Relaxed point defects in SrBaTa2O7 (Immm)

Each is one defect in a periodic cell, named by the atoms that it adds and removes. Nearby atoms may have rearranged, and its site needn't be the most stable one. Unless it was free, the lattice is the bulk crystal's, which may come from another functional.

Ta in place of one O atom (Ba8O55Sr8Ta17, charge +7), loosely relaxed in r2SCAN:
88
Lattice="1.9965 -3.9189 -10.148 7.9858 7.8378 0 7.9858 -7.8378 0" pbc="T T T"
O 10.023 -9.782 -10.104
O 5.905 -1.948 -10.09
O 6.115 -5.894 -10.025
O 9.943 -1.909 -10.031
O 14.035 -1.898 -10.009
O 9.846 1.944 -10.035
O 10.607 -7.895 -8.546
O 5.371 -0.055 -8.542
O 11.981 -5.747 -8.433
Ta 9.915 -5.86 -8.271
Ta 14.051 -5.854 -8.279
O 11.981 2.088 -8.25
Ta 9.804 -9.75 -8.202
O 9.797 -3.986 -8.221
O 14.173 -3.983 -8.208
O 11.981 -2.212 -8.175
Ta 6.171 -1.914 -8.198
O 8.018 -6.09 -8.051
O 5.949 -3.784 -8.112
O 7.988 -1.692 -8.096
O 15.979 -1.685 -8.056
O 7.957 1.735 -8.057
O 10.043 4.057 -8.131
Ta 5.952 -5.915 -7.988
Ta 10.059 -1.938 -8.003
Ta 13.907 -1.937 -8.001
Ta 10.022 1.926 -8.009
O 10.22 -0.005 -7.909
O 13.742 -0.004 -7.889
Ta 11.983 -7.686 -7.082
O 2.743 -1.422 -6.551
O 5.262 -1.418 -6.539
O 10.555 -6.447 -6.44
O 5.415 1.4 -6.441
O 5.99 -5.566 -6.169
O 9.958 -2.303 -6.19
O 13.991 -2.307 -6.179
O 9.96 2.278 -6.187
Ba 11.974 -3.933 -5.552
Ba 8.017 -3.988 -5.479
Ba 3.977 -3.93 -5.526
Ba 7.929 3.825 -5.472
Ba 9.957 0.012 -4.774
Ba 13.997 -0.027 -4.766
Ba 9.928 -7.898 -4.262
Ba 6.027 -0.045 -4.255
O 7.984 -6.103 -3.98
O 11.992 -6.086 -3.956
O 7.968 -1.791 -4.01
O 11.963 -1.69 -4.023
O 16.066 -1.889 -3.936
O 3.938 -1.849 -3.887
O 11.969 1.725 -3.915
O 7.954 1.772 -3.886
Ta 7.957 -5.906 -2.159
Ta 7.994 -1.966 -2.184
Ta 11.997 -1.923 -2.222
O 7.972 -3.934 -2.059
O 12.001 -3.904 -2.051
Ta 3.981 -2.003 -2.065
Ta 8.014 1.945 -2.051
Ta 11.973 1.925 -2.106
Ta 3.995 1.964 -2.149
Ta 7.977 5.849 -2.104
O 5.99 -1.912 -1.959
O 13.982 -1.902 -1.99
O 6.001 -5.939 -1.859
O 9.975 -5.923 -1.941
O 4.008 -3.951 -1.871
O 9.983 -1.905 -1.922
O 7.967 3.903 -1.873
O 8.039 -7.86 -1.813
O 1.991 -1.971 -1.757
O 3.966 -0.013 -1.816
O 7.972 -0.02 -1.763
O 5.972 1.898 -1.839
O 9.984 1.938 -1.811
O 11.972 -0.011 -1.711
Sr 9.99 -3.873 -0.412
Sr 5.918 -3.913 -0.155
Sr 6.054 3.946 -0.161
Sr 1.997 -0.073 -0.069
Sr 5.978 -0.04 -0.104
Sr 9.991 0.029 -0.063
Sr 13.983 -0.036 -0.117
O 7.842 -2.072 -0.024
O 12.133 -2.06 -0.025
Sr 9.993 3.908 -0.01

Ta in place of one O atom (Ba8O55Sr8Ta17, charge +4, atomic moments summing to 0.8 μB), loosely relaxed in r2SCAN:
88
Lattice="1.9965 -3.9189 -10.148 7.9858 7.8378 0 7.9858 -7.8378 0" pbc="T T T"
O 10.064 -9.515 -10.117
O 5.963 -6.129 -10.123
O 10.06 -6.101 -10.124
O 13.898 -6.128 -10.114
O 9.901 -1.736 -10.112
O 14.042 -1.698 -10.104
O 5.926 -1.642 -10.122
O 10.004 1.739 -10.126
O 10.164 -3.953 -8.47
O 13.797 -3.952 -8.497
O 5.86 -3.898 -8.511
O 10.114 3.936 -8.476
Ta 9.832 -9.878 -8.264
O 7.98 -5.776 -8.283
Ta 6.141 -2.038 -8.272
O 11.975 -1.853 -8.304
O 7.993 2.055 -8.284
O 8.011 -2.116 -8.155
O 15.947 -2.105 -8.167
O 11.977 1.877 -8.242
Ta 5.958 -5.927 -8.055
Ta 14.052 -5.866 -8.051
Ta 13.904 -1.992 -8.058
O 11.979 -6.451 -8.02
Ta 9.909 -5.868 -8.041
Ta 10.053 -1.991 -8.041
Ta 10.013 1.906 -8.043
O 9.887 -7.853 -7.86
O 9.885 -0.018 -7.863
O 6.086 -0.015 -7.823
O 14.068 -0.012 -7.84
Ta 3.994 -0.526 -7.216
O 2.689 -1.901 -6.486
O 5.277 -1.923 -6.507
O 5.983 -5.461 -6.252
O 9.957 -5.541 -6.211
O 14.001 -5.514 -6.222
O 10.011 -2.324 -6.221
O 13.945 -2.344 -6.239
O 9.98 2.347 -6.235
Ba 8.017 -3.946 -5.395
Ba 7.948 3.886 -5.352
Ba 3.986 -3.974 -5.265
Ba 11.977 -3.923 -5.327
Ba 13.96 -0.013 -4.89
Ba 9.986 -0.011 -4.808
Ba 9.926 -7.764 -4.561
Ba 6.077 0.121 -4.598
O 7.898 -6.18 -3.961
O 7.924 -1.683 -3.968
O 15.955 -1.654 -3.943
O 4.034 -1.583 -3.902
O 12.017 -1.605 -3.937
O 4.003 1.623 -3.947
O 11.99 1.584 -3.881
O 8.059 1.691 -3.898
Ta 7.952 -5.907 -2.154
O 3.977 -3.917 -2.22
O 8.034 -3.93 -2.191
O 11.932 -3.925 -2.212
O 7.997 3.93 -2.159
Ta 4.002 -1.945 -2.098
Ta 7.983 -1.948 -2.133
Ta 11.987 -1.932 -2.128
Ta 4.004 1.928 -2.144
Ta 11.986 1.936 -2.066
Ta 8.007 1.959 -2.064
Ta 7.973 5.892 -2.109
O 9.979 -1.882 -1.976
O 9.973 -5.986 -1.943
O 13.968 -1.96 -1.851
O 1.993 -1.89 -1.929
O 5.976 1.941 -1.897
O 6.005 -5.877 -1.822
O 6.001 -1.959 -1.843
O 9.99 1.921 -1.798
O 7.962 -0.005 -1.695
O 7.944 -7.829 -1.644
O 4.033 0.014 -1.6
O 11.997 -0.007 -1.617
Sr 9.98 -3.87 -0.327
Sr 5.954 -3.87 -0.062
Sr 1.984 -0.128 -0.103
Sr 9.973 -0.046 -0.084
Sr 9.982 3.914 -0.076
Sr 6.033 3.971 -0.08
Sr 6.071 -0.064 -0.048
Sr 13.916 -0.072 -0.038

Ta in place of one Ba atom (Ba7O56Sr8Ta17, charge +3), relaxed in r2SCAN:
88
Lattice="1.9965 -3.9189 -10.148 7.9858 7.8378 0 7.9858 -7.8378 0" pbc="T T T"
O 9.876 -9.516 -10.123
Sr 7.967 -7.838 -10.072
O 9.863 -6.155 -10.112
O 6.105 -5.972 -10.1
O 14.067 -6.042 -10.145
Sr 12.011 -3.906 -10.127
O 14.089 -1.886 -10.122
O 6.066 -1.768 -10.146
O 9.913 -1.674 -10.111
O 9.913 1.663 -10.116
O 5.966 -3.901 -8.559
O 10.009 3.914 -8.641
O 10.004 -3.92 -8.497
O 3.99 -1.879 -8.524
O 11.985 1.887 -8.499
O 13.945 -3.933 -8.401
O 11.98 -5.913 -8.277
O 11.985 -1.941 -8.258
Ta 10.031 1.989 -8.155
Ta 10.034 -9.842 -8.144
Ta 5.939 -5.828 -8.129
O 7.925 -2.05 -8.065
Ta 5.919 -1.998 -8.117
O 8.045 2.059 -8.058
Ta 9.987 -5.872 -8.023
Ta 13.979 -5.878 -7.999
O 7.923 -5.776 -8.019
O 16.028 -2.072 -8.044
Ta 9.963 -1.97 -8.023
Ta 13.973 -1.981 -7.988
O 14.023 0.028 -7.893
O 9.934 -7.881 -7.785
O 6.037 -0.036 -7.848
O 9.956 0.039 -7.775
O 5.384 -5.207 -6.273
O 2.585 -2.638 -6.303
O 5.388 -2.608 -6.281
O 10.576 2.631 -6.3
O 10.006 -5.535 -6.201
O 9.987 -2.307 -6.2
O 13.967 -2.264 -6.163
O 5.978 2.252 -6.174
Ta 3.978 -3.95 -5.525
Ba 7.923 -3.916 -5.442
Ba 8.061 3.906 -5.442
Ba 11.977 -3.92 -5.342
Ba 10.018 -7.869 -4.874
Ba 5.989 -0.025 -4.763
Ba 10.014 0.015 -4.835
Ba 13.952 0.012 -4.738
O 8.006 -6.228 -3.961
O 3.963 -2.521 -3.986
O 16.018 -1.61 -3.964
O 3.968 1.603 -3.958
O 11.949 2.58 -3.969
O 8.011 -1.607 -3.936
O 11.946 -1.626 -3.948
O 8.04 1.612 -3.938
O 8.023 -3.921 -2.223
O 11.974 -3.924 -2.218
O 7.965 3.922 -2.225
Ta 7.989 -5.895 -2.135
Ta 4.002 -2.054 -2.107
Ta 7.991 -1.941 -2.102
Ta 11.975 -1.946 -2.116
Ta 3.994 1.931 -2.137
Ta 7.982 1.938 -2.103
Ta 7.979 5.894 -2.139
O 5.982 -5.908 -2.014
O 5.976 -1.921 -2.003
O 13.976 -1.896 -1.958
Ta 11.986 2.042 -2.044
O 9.984 -5.916 -1.853
O 2.004 -1.957 -1.881
O 3.98 -0.077 -1.869
O 11.964 0.077 -1.906
O 5.985 1.895 -1.948
O 9.994 1.957 -1.868
O 9.986 -1.919 -1.826
O 7.98 -7.839 -1.637
O 3.994 -3.907 -1.639
O 8.001 0.002 -1.617
Sr 9.969 -3.888 -0.075
Sr 2.033 -0.017 -0.105
Sr 5.993 -0.016 -0.005
Sr 13.919 0.01 -0.008
Sr 5.97 3.909 -0.032
Sr 9.951 3.875 -0.006

Ta in place of one Sr atom (Ba8O56Sr7Ta17, charge +3), loosely relaxed in r2SCAN:
88
Lattice="1.9965 -3.9189 -10.148 7.9858 7.8378 0 7.9858 -7.8378 0" pbc="T T T"
Sr 7.98 -3.912 -10.132
Sr 15.959 -3.923 -10.132
Sr 11.985 -3.972 -10.029
Sr 4.001 -3.859 -10.039
Sr 11.981 0.001 -10.049
O 9.921 -3.956 -8.556
O 14.032 -3.96 -8.571
O 6.051 -3.875 -8.578
O 9.922 3.959 -8.579
O 8.046 -5.922 -8.439
O 7.925 -1.912 -8.427
O 16.035 -1.916 -8.437
O 7.926 1.914 -8.428
O 11.98 -2.053 -8.236
O 11.979 2.054 -8.243
Ta 6.016 -5.843 -8.102
Ta 9.951 -1.979 -8.088
Ta 14.011 -1.987 -8.102
Ta 9.951 1.994 -8.09
Ta 10.015 -9.796 -7.961
Ta 10.012 -5.896 -7.966
Ta 13.946 -5.89 -7.969
O 11.977 -5.647 -7.965
O 3.992 -2.188 -7.968
Ta 5.956 -1.951 -7.964
O 10.017 0.009 -7.912
O 13.946 0.004 -7.943
O 10.009 -7.846 -7.721
O 5.959 -0.002 -7.717
O 6.083 -5.497 -6.286
O 9.896 -2.308 -6.268
O 14.072 -2.328 -6.284
O 9.896 2.346 -6.269
O 9.88 -5.537 -6.183
O 1.895 -2.336 -6.178
O 6.096 -2.329 -6.185
O 6.096 2.326 -6.189
Ba 11.974 -3.904 -5.477
Ba 4.013 -3.927 -5.381
Ba 8.007 -3.914 -5.241
Ba 7.968 3.92 -5.185
Ba 9.988 0.044 -4.901
Ba 13.982 0.008 -4.942
Ba 9.98 -7.879 -4.793
Ba 6.001 -0.004 -4.83
O 11.989 -6.203 -3.965
O 11.997 -1.609 -3.969
O 7.972 -6.263 -3.902
O 4.043 -1.597 -3.889
O 8.02 -1.568 -3.898
O 12.031 1.586 -3.891
O 15.897 -1.539 -3.845
O 7.959 1.541 -3.844
O 7.693 -3.916 -2.275
O 12.27 -3.915 -2.255
O 7.889 3.919 -2.258
O 4.086 -3.921 -2.247
Ta 12.027 -1.951 -2.184
Ta 4.042 1.961 -2.178
Ta 7.926 -5.887 -2.125
O 9.986 -5.326 -2.1
O 9.992 -2.513 -2.095
Ta 3.961 -1.952 -2.07
Ta 7.939 -1.947 -2.123
Ta 11.948 1.945 -2.071
Ta 8.015 1.943 -2.037
Ta 8.003 5.897 -2.038
O 1.991 -1.997 -1.926
O 9.985 2.007 -1.907
O 6.011 -5.995 -1.752
O 6.015 -1.836 -1.767
O 13.938 -1.843 -1.755
O 5.96 1.839 -1.773
O 8.121 -7.758 -1.552
O 11.827 -0.083 -1.606
O 3.843 0.085 -1.618
O 8.12 -0.077 -1.543
Ta 10.003 -3.921 -0.585
O 8.54 -5.263 -0.018
Sr 5.989 -3.919 -0.027
O 8.54 -2.574 -0.016
O 11.435 -2.575 -0.003
O 3.962 -2.208 -0.027
O 8.009 2.233 -0.006
O 11.952 2.209 -0.022
O 3.452 2.566 -0.012
Sr 5.959 3.921 -0.03
O 8.008 5.609 -0.009

One O vacancy (Ba16O111Sr16Ta32, charge +2), relaxed in r2SCAN:
175
Lattice="11.9788 -7.8378 0 9.9823 3.9189 -10.148 9.9823 3.9189 10.148" pbc="T T T"
O 21.959 -3.847 -8.576
O 20.054 -1.972 -8.426
O 11.969 2 -8.27
Ta 17.977 -1.969 -8.092
Ta 9.979 1.979 -8.058
Ta 13.973 1.978 -8.052
Ta 21.959 -2.011 -7.88
O 13.965 0.008 -7.894
O 18.004 0.004 -7.879
O 18.051 -2.322 -6.269
O 14.021 -2.296 -6.243
O 13.964 2.312 -6.222
O 17.956 2.342 -6.234
O 9.977 2.386 -6.244
O 21.961 -2.275 -6.099
Ba 15.971 -3.909 -5.319
Ba 15.952 3.921 -5.333
Ba 19.929 -3.959 -5.237
Ba 12.005 3.878 -5.24
Ba 17.973 0.005 -4.859
Ba 9.98 -0.004 -4.822
Ba 13.969 -0.018 -4.795
Ba 21.959 0.056 -4.642
O 15.897 -6.232 -3.897
O 11.961 -1.748 -3.91
O 15.991 -1.592 -3.923
O 19.944 -1.591 -3.906
O 23.973 -1.595 -3.906
O 7.981 1.573 -3.902
O 11.965 1.57 -3.91
O 15.973 1.595 -3.918
O 19.931 1.625 -3.905
O 15.954 6.247 -3.928
O 15.929 -3.916 -2.265
O 19.957 -3.922 -2.283
O 11.975 3.912 -2.283
O 15.967 3.925 -2.285
O 19.965 3.949 -2.283
Ta 15.962 -5.887 -2.072
Ta 11.974 -1.952 -2.062
Ta 7.979 -1.934 -2.089
Ta 15.975 -1.933 -2.095
Ta 19.959 -1.944 -2.081
Ta 23.958 -1.942 -2.08
Ta 7.979 1.939 -2.075
Ta 11.971 1.944 -2.082
Ta 15.964 1.949 -2.091
Ta 19.95 1.954 -2.075
Ta 23.967 1.954 -2.08
Ta 15.963 5.893 -2.099
O 11.978 -3.995 -1.927
O 5.983 -1.934 -1.879
O 9.977 -1.935 -1.864
O 13.97 -1.929 -1.887
O 17.962 -1.94 -1.859
O 21.959 -1.919 -1.886
O 25.955 -1.931 -1.859
O 5.961 1.938 -1.896
O 9.971 1.934 -1.862
O 13.965 1.93 -1.886
O 17.964 1.948 -1.852
O 21.964 1.927 -1.906
O 25.978 1.945 -1.874
O 17.97 5.92 -1.894
O 13.894 -5.901 -1.75
O 11.971 -0.022 -1.652
O 3.981 0.006 -1.622
O 7.977 0.001 -1.594
O 15.964 0.004 -1.617
O 19.962 0.012 -1.614
O 23.96 0.007 -1.614
O 27.956 0.005 -1.61
O 15.97 -5.579 -0.003
Sr 5.979 -3.898 -0.002
Sr 17.961 -3.904 -0.004
Sr 9.926 -3.839 -0.003
Sr 14.027 -3.841 -0.008
O 7.973 -2.252 0
O 23.945 -2.252 0
O 3.974 -2.223 -0.004
O 11.981 -2.166 0.015
O 15.955 -2.24 -0.003
O 19.975 -2.245 -0.002
Sr 2.032 -0.086 -0.005
Sr 29.91 -0.09 -0.004
Sr 5.975 -0.007 -0.001
Sr 9.987 0.001 0.003
Sr 13.965 0.009 -0.001
Sr 17.953 0.003 -0.004
Sr 21.962 0.006 0.001
Sr 25.957 -0.006 -0.002
O 11.974 2.214 -0.005
O 7.95 2.254 0
O 15.95 2.256 -0.007
O 19.991 2.282 -0.003
O 23.961 2.252 0
O 27.955 2.273 -0.004
Sr 9.976 3.917 0.002
Sr 13.977 3.918 -0.003
Sr 17.954 3.921 -0.007
Sr 21.97 3.93 -0.001
O 15.993 5.6 -0.004
O 19.96 5.656 -0.006
O 3.974 0.008 1.617
O 7.973 0.003 1.596
O 11.974 -0.009 1.65
O 15.964 0.005 1.609
O 19.958 0.014 1.611
O 23.963 0.009 1.615
O 27.961 0.008 1.605
O 13.879 -5.887 1.72
O 17.959 -1.941 1.848
O 17.963 1.955 1.834
O 5.98 -1.931 1.879
O 9.975 -1.925 1.874
O 13.971 -1.927 1.89
O 21.958 -1.905 1.896
O 25.958 -1.928 1.853
O 5.956 1.938 1.896
O 9.97 1.934 1.865
O 13.967 1.938 1.878
O 21.964 1.918 1.914
O 25.984 1.947 1.871
O 17.971 5.917 1.883
O 11.97 -3.979 2.044
Ta 15.961 -5.883 2.062
Ta 7.98 -1.935 2.091
Ta 11.975 -1.946 2.072
Ta 15.972 -1.932 2.091
Ta 19.953 -1.944 2.073
Ta 23.962 -1.944 2.075
Ta 7.979 1.94 2.073
Ta 11.973 1.942 2.083
Ta 15.966 1.95 2.081
Ta 19.947 1.957 2.067
Ta 23.972 1.957 2.074
Ta 15.967 5.893 2.091
O 15.928 -3.915 2.262
O 19.959 -3.921 2.276
O 11.969 3.916 2.271
O 15.967 3.926 2.278
O 19.97 3.95 2.268
O 15.878 -6.233 3.886
O 11.965 -1.691 3.919
O 15.994 -1.589 3.919
O 19.929 -1.594 3.9
O 23.986 -1.597 3.902
O 7.977 1.58 3.901
O 11.97 1.584 3.912
O 15.977 1.599 3.908
O 19.919 1.633 3.899
O 15.957 6.246 3.919
Ba 21.959 0.05 4.578
Ba 9.977 0.002 4.823
Ba 13.972 -0.014 4.803
Ba 17.972 0.007 4.861
Ba 19.931 -3.95 5.243
Ba 12.006 3.893 5.246
Ba 15.97 -3.911 5.309
Ba 15.957 3.921 5.325
O 21.957 -2.233 6.099
O 14.014 -2.305 6.239
O 13.969 2.317 6.219
O 17.96 2.343 6.236
O 9.979 2.396 6.239
O 18.038 -2.324 6.261
Ta 21.958 -2.008 7.885
O 13.97 0.006 7.882
O 18.001 0.003 7.874
Ta 13.974 1.977 8.048
Ta 17.974 -1.97 8.084
Ta 9.977 1.977 8.053
O 11.97 1.999 8.26
O 20.044 -1.98 8.403
O 21.959 -3.843 8.573

One Sr vacancy (Ba16O112Sr15Ta32, charge -2), relaxed in r2SCAN:
175
Lattice="11.9788 -7.8378 0 9.9823 3.9189 -10.148 9.9823 3.9189 10.148" pbc="T T T"
O 9.975 3.906 -8.531
O 19.956 -1.991 -8.264
O 11.981 1.985 -8.277
Ta 17.987 -1.972 -8.061
Ta 22 -1.944 -8.098
Ta 9.987 1.985 -8.066
Ta 13.984 1.984 -8.063
O 13.976 -0.004 -7.865
O 17.961 0 -7.857
O 21.951 -2.323 -6.259
O 13.977 -2.329 -6.227
O 17.962 -2.33 -6.23
O 9.984 2.317 -6.23
O 13.975 2.311 -6.227
O 17.958 2.33 -6.23
Ba 11.98 3.937 -5.353
Ba 15.98 -3.916 -5.291
Ba 19.977 -3.91 -5.329
Ba 15.966 3.93 -5.329
Ba 21.954 0.002 -4.857
Ba 9.989 -0.008 -4.819
Ba 13.974 -0.014 -4.796
Ba 17.957 -0.005 -4.819
O 15.986 -6.241 -3.892
O 11.966 -1.593 -3.891
O 15.981 -1.592 -3.89
O 19.972 -1.585 -3.919
O 23.956 -1.586 -3.921
O 7.997 1.593 -3.918
O 11.979 1.612 -3.922
O 15.97 1.606 -3.918
O 19.965 1.587 -3.914
O 15.973 6.254 -3.914
O 11.926 -3.918 -2.3
O 16.028 -3.916 -2.297
O 19.972 -3.914 -2.291
O 11.979 3.927 -2.283
O 15.968 3.925 -2.284
O 19.97 3.917 -2.284
Ta 15.939 -5.864 -2.051
Ta 12.011 -1.969 -2.051
Ta 8.001 -1.942 -2.085
Ta 19.946 -1.942 -2.087
Ta 23.951 -1.943 -2.089
Ta 7.971 1.946 -2.085
Ta 11.97 1.94 -2.085
Ta 15.968 1.939 -2.083
Ta 19.965 1.947 -2.084
Ta 23.966 1.948 -2.089
Ta 15.972 5.895 -2.084
Ta 15.933 -1.969 -2.05
O 13.977 -5.985 -1.925
O 5.993 -1.937 -1.868
O 9.973 -1.928 -1.886
O 17.978 -1.922 -1.885
O 21.961 -1.926 -1.87
O 25.952 -1.928 -1.874
O 13.974 -1.849 -1.924
O 5.999 1.931 -1.885
O 9.98 1.942 -1.869
O 13.973 1.938 -1.871
O 17.97 1.942 -1.872
O 21.964 1.932 -1.875
O 25.955 1.93 -1.871
O 17.967 5.9 -1.871
O 4.003 -0.013 -1.621
O 7.987 0.002 -1.604
O 11.969 0.016 -1.621
O 15.979 0.017 -1.617
O 19.968 0.004 -1.603
O 23.958 0.002 -1.608
O 27.949 0 -1.603
O 11.908 -5.686 0
O 16.044 -5.687 0
Sr 5.993 -3.917 0
Sr 10.009 -3.916 0.001
Sr 17.942 -3.917 -0.004
Sr 21.958 -3.916 0
O 3.994 -2.267 0
O 7.992 -2.264 0
O 19.964 -2.257 0
O 23.959 -2.246 0
O 11.906 -2.148 0
O 16.045 -2.148 0
Sr 2.002 0.037 0.001
Sr 5.977 0.02 0
Sr 9.995 -0.016 0
Sr 13.971 -0.03 0
Sr 17.953 -0.02 -0.001
Sr 21.963 0 0
Sr 25.952 0.005 0
Sr 29.963 0.025 0
O 7.981 2.268 0
O 11.979 2.272 0
O 15.973 2.271 0
O 19.97 2.258 0
O 23.957 2.25 0
O 27.952 2.261 0
Sr 13.969 3.92 0
Sr 17.969 3.921 0
Sr 21.967 3.923 0
O 15.967 5.584 0
O 19.964 5.57 0
O 4.004 -0.012 1.621
O 7.985 0.002 1.604
O 11.968 0.017 1.621
O 15.979 0.017 1.617
O 19.966 0.004 1.603
O 23.958 0.002 1.608
O 27.949 0.001 1.603
O 13.977 -5.987 1.925
O 5.993 -1.938 1.868
O 9.973 -1.927 1.885
O 17.977 -1.924 1.885
O 21.961 -1.925 1.87
O 25.952 -1.927 1.874
O 13.974 -1.847 1.924
O 5.999 1.934 1.885
O 9.98 1.942 1.868
O 13.973 1.938 1.871
O 17.97 1.943 1.871
O 21.964 1.932 1.874
O 25.955 1.93 1.87
O 17.966 5.899 1.872
Ta 15.935 -1.969 2.05
Ta 15.94 -5.864 2.051
Ta 12.013 -1.968 2.05
Ta 8.002 -1.942 2.085
Ta 19.947 -1.942 2.086
Ta 23.951 -1.942 2.089
Ta 7.971 1.947 2.085
Ta 11.97 1.941 2.085
Ta 15.968 1.939 2.083
Ta 19.965 1.947 2.084
Ta 23.965 1.948 2.089
Ta 15.972 5.895 2.084
O 11.926 -3.917 2.298
O 16.022 -3.916 2.3
O 19.974 -3.914 2.292
O 11.978 3.928 2.283
O 15.966 3.925 2.284
O 19.97 3.917 2.284
O 15.986 -6.241 3.891
O 11.966 -1.592 3.891
O 15.981 -1.59 3.889
O 19.971 -1.584 3.918
O 23.955 -1.585 3.921
O 7.996 1.593 3.917
O 11.979 1.612 3.921
O 15.97 1.607 3.918
O 19.964 1.588 3.914
O 15.972 6.254 3.914
Ba 9.988 -0.009 4.818
Ba 13.974 -0.014 4.796
Ba 17.955 -0.005 4.819
Ba 21.952 0.001 4.858
Ba 15.982 -3.915 5.29
Ba 19.978 -3.909 5.328
Ba 15.967 3.931 5.33
Ba 11.981 3.938 5.352
O 13.978 -2.329 6.227
O 17.963 -2.33 6.229
O 9.985 2.317 6.23
O 13.975 2.311 6.227
O 17.958 2.33 6.23
O 21.952 -2.325 6.259
O 13.977 -0.004 7.865
O 17.961 -0.001 7.857
Ta 17.987 -1.973 8.061
Ta 21.999 -1.945 8.098
Ta 9.987 1.985 8.065
Ta 13.984 1.983 8.063
O 19.957 -1.991 8.264
O 11.982 1.984 8.278
O 9.976 3.906 8.531
